Relaxed structures: R-3m KLaTe2(10-11) on P42/mnm GeO2(100)

2 cells of KLaTe2(10-11) on 6 of GeO2(100), with [01-1-1] along [001]; the film is strained by +1.7% and −3.0% in the plane and +0.5% along its normal. The learned potential PET-MAD placed the film on the substrate, for up to three pairs of terminations. DFT then relaxed up to 6 Å on each side of the interface, with the rest of the substrate held and the rest of the film rigid, and the same atoms of each slab alone.

The interface (48 Ge, 10 K, 10 La, 96 O and 20 Te atoms), relaxed in r2SCAN+rVV10:
184
Lattice="-8.6258 0 0 -2.8753 -8.7991 0 0 0 51.2" pbc="T T F"
O -8.627 -7.196 6.601
O -5.751 -7.196 6.601
O -2.876 -7.196 6.601
O -8.627 -2.797 6.601
O -5.751 -2.797 6.601
O -2.876 -2.797 6.601
Ge -10.064 -6.675 7.573
Ge -7.189 -6.675 7.573
Ge -4.314 -6.675 7.573
Ge -7.189 -2.275 7.573
Ge -4.314 -2.275 7.573
Ge -1.438 -2.275 7.573
O -8.626 -5.596 8.344
O -5.75 -5.596 8.344
O -2.875 -5.596 8.344
O -8.626 -1.196 8.344
O -5.75 -1.196 8.344
O -2.875 -1.196 8.344
O -10.064 -7.876 8.958
O -7.188 -7.876 8.958
O -4.313 -7.876 8.958
O -7.188 -3.476 8.958
O -4.313 -3.476 8.958
O -1.438 -3.476 8.958
Ge -8.626 -8.797 9.772
Ge -5.75 -8.797 9.772
Ge -2.875 -8.797 9.772
Ge -8.626 -4.397 9.772
Ge -5.75 -4.397 9.772
Ge -2.875 -4.397 9.772
O -10.063 -5.254 10.616
O -7.188 -5.254 10.616
O -4.312 -5.254 10.616
O -7.188 -0.855 10.616
O -4.312 -0.855 10.616
O -1.437 -0.855 10.616
O -8.626 -7.454 11.123
O -5.751 -7.454 11.123
O -2.875 -7.454 11.123
O -8.626 -3.055 11.123
O -5.751 -3.055 11.123
O -2.875 -3.055 11.123
Ge -10.063 -6.599 11.975
Ge -7.188 -6.599 11.975
Ge -4.313 -6.599 11.975
Ge -7.188 -2.2 11.975
Ge -4.313 -2.2 11.975
Ge -1.438 -2.2 11.975
O -8.626 -5.744 12.83
O -5.75 -5.744 12.83
O -2.875 -5.744 12.83
O -8.626 -1.344 12.83
O -5.75 -1.344 12.83
O -2.875 -1.344 12.83
O -10.063 -7.943 13.319
O -7.188 -7.943 13.319
O -4.313 -7.943 13.319
O -7.188 -3.544 13.319
O -4.313 -3.544 13.319
O -1.438 -3.544 13.319
Ge -8.626 -4.4 14.174
Ge -5.75 -4.4 14.174
Ge -2.875 -4.4 14.174
Ge -5.751 0 14.174
Ge -2.875 0 14.174
Ge 0 0 14.174
O -10.063 -5.255 15.03
O -7.188 -5.255 15.03
O -4.313 -5.255 15.03
O -7.188 -0.856 15.03
O -4.313 -0.856 15.03
O -1.438 -0.856 15.03
O -8.626 -7.455 15.518
O -5.75 -7.455 15.518
O -2.875 -7.455 15.518
O -8.626 -3.055 15.518
O -5.751 -3.055 15.518
O -2.875 -3.055 15.518
Ge -10.063 -6.599 16.374
Ge -7.188 -6.599 16.374
Ge -4.313 -6.599 16.374
Ge -7.188 -2.2 16.374
Ge -4.313 -2.2 16.374
Ge -1.438 -2.2 16.374
O -8.626 -5.744 17.23
O -5.75 -5.744 17.23
O -2.875 -5.744 17.23
O -8.626 -1.344 17.23
O -5.75 -1.344 17.23
O -2.875 -1.344 17.23
O -10.063 -7.943 17.718
O -7.188 -7.943 17.718
O -4.313 -7.943 17.718
O -7.188 -3.544 17.718
O -4.313 -3.544 17.718
O -1.438 -3.544 17.718
Ge -8.626 -4.4 18.574
Ge -5.75 -4.4 18.574
Ge -2.875 -4.4 18.574
Ge -5.751 0 18.574
Ge -2.875 0 18.574
Ge 0 0 18.574
O -10.068 -5.262 19.425
O -7.179 -5.269 19.387
O -4.311 -5.254 19.426
O -7.192 -0.859 19.419
O -4.313 -0.877 19.405
O -1.435 -0.858 19.426
O -8.645 -7.478 19.916
O -5.722 -7.47 19.925
O -8.627 -3.054 19.945
O -5.769 -3.077 19.93
O -2.851 -3.076 19.94
O -2.87 -7.464 19.967
Ge -7.184 -6.624 20.689
Ge -4.31 -2.266 20.734
Ge -10.077 -6.585 20.83
Ge -4.283 -6.585 20.81
Ge -7.223 -2.152 20.784
Ge -1.411 -2.172 20.82
O -8.56 -5.676 21.488
O -5.72 -1.313 21.549
O -5.764 -5.701 21.564
O -2.896 -5.661 21.65
O -2.92 -1.323 21.566
O -8.633 -1.249 21.665
O -7.213 -7.837 22.119
O -10.025 -7.809 22.249
O -4.356 -7.808 22.242
O -7.171 -3.407 22.163
O -4.324 -3.416 22.238
O -1.39 -3.41 22.227
Ge -2.912 -0.036 22.823
Ge -8.591 -4.479 22.856
Ge -5.751 -4.459 22.876
Ge -5.792 -0.121 22.88
Ge -2.801 -4.408 23.191
Ge -2.911 -8.795 23.301
O -9.924 -5.393 23.63
O -7.167 -4.999 23.909
O -7.092 -0.8 23.895
O -1.684 -0.78 23.894
O -4.435 -5.04 23.991
O -4.324 -0.406 24.015
K -8.704 -6.836 25.168
Te -3.136 -7.657 25.75
Te -1.948 -3.464 25.668
La -2.927 -0.606 26.247
La -4.625 -4.912 26.467
Te -5.529 -2.102 27.531
Te -6.945 -6.68 27.724
K -8.535 -3.742 28.515
K -10.046 -8.229 28.7
Te -3.07 -5.328 29.344
Te -1.638 -0.949 29.335
La -5.606 -6.952 30.521
La -4.169 -2.552 30.521
Te -8.222 -8.578 31.576
Te -6.785 -4.179 31.576
K -9.882 -5.766 32.536
K -8.444 -1.366 32.536
Te -4.364 -7.351 33.495
Te -2.926 -2.952 33.495
La -5.535 -4.572 34.55
La -4.097 -0.172 34.55
Te -8.151 -6.198 35.605
Te -6.713 -1.799 35.605
K -2.622 -7.785 36.565
K -1.184 -3.386 36.565
Te -4.292 -4.971 37.524
Te -2.855 -0.572 37.524
La -6.901 -6.592 38.579
La -5.463 -2.192 38.579
Te -9.581 -8.16 39.528
Te -8.148 -3.773 39.532
K -2.576 -5.317 40.645
K -1.183 -0.973 40.67
Te -5.708 -6.893 41.61
Te -4.34 -2.534 41.554
La -8.447 -8.513 42.422
La -7.074 -4.056 42.466
Te -9.344 -5.796 43.691
Te -7.92 -1.342 43.689
K -3.671 -7.25 44.466

The strained slab of R-3m KLaTe2(10-11) alone (10 K, 10 La and 20 Te atoms), relaxed in r2SCAN+rVV10:
40
Lattice="-8.6258 0 0 -2.8753 -8.7991 0 0 0 33.6" pbc="T T F"
K -8.59 -6.354 6.849
Te -2.908 -7.809 7.647
Te -1.442 -3.452 7.658
La -3.794 -5.084 8.91
La -2.301 -0.741 8.901
Te -6.551 -6.703 9.72
Te -5.05 -2.261 9.768
K -8.175 -3.812 10.649
K -9.671 -8.274 10.678
Te -2.674 -5.424 11.816
Te -1.229 -1.014 11.823
La -5.356 -6.991 12.769
La -3.918 -2.591 12.769
Te -7.972 -8.617 13.823
Te -6.534 -4.218 13.823
K -9.631 -5.805 14.783
K -8.194 -1.405 14.783
Te -4.114 -7.39 15.742
Te -2.676 -2.991 15.742
La -5.284 -4.611 16.797
La -3.847 -0.211 16.797
Te -7.9 -6.237 17.852
Te -6.463 -1.838 17.852
K -10.997 -7.824 18.812
K -9.56 -3.425 18.812
Te -4.042 -5.01 19.771
Te -2.604 -0.611 19.771
La -6.65 -6.631 20.826
La -5.213 -2.231 20.826
Te -9.33 -8.199 21.775
Te -7.897 -3.812 21.779
K -2.325 -5.356 22.892
K -0.933 -1.012 22.917
Te -4.089 -2.572 23.802
Te -5.458 -6.931 23.857
La -8.197 -8.552 24.669
La -6.824 -4.095 24.713
Te -9.094 -5.835 25.938
Te -7.669 -1.381 25.936
K -3.421 -7.289 26.713
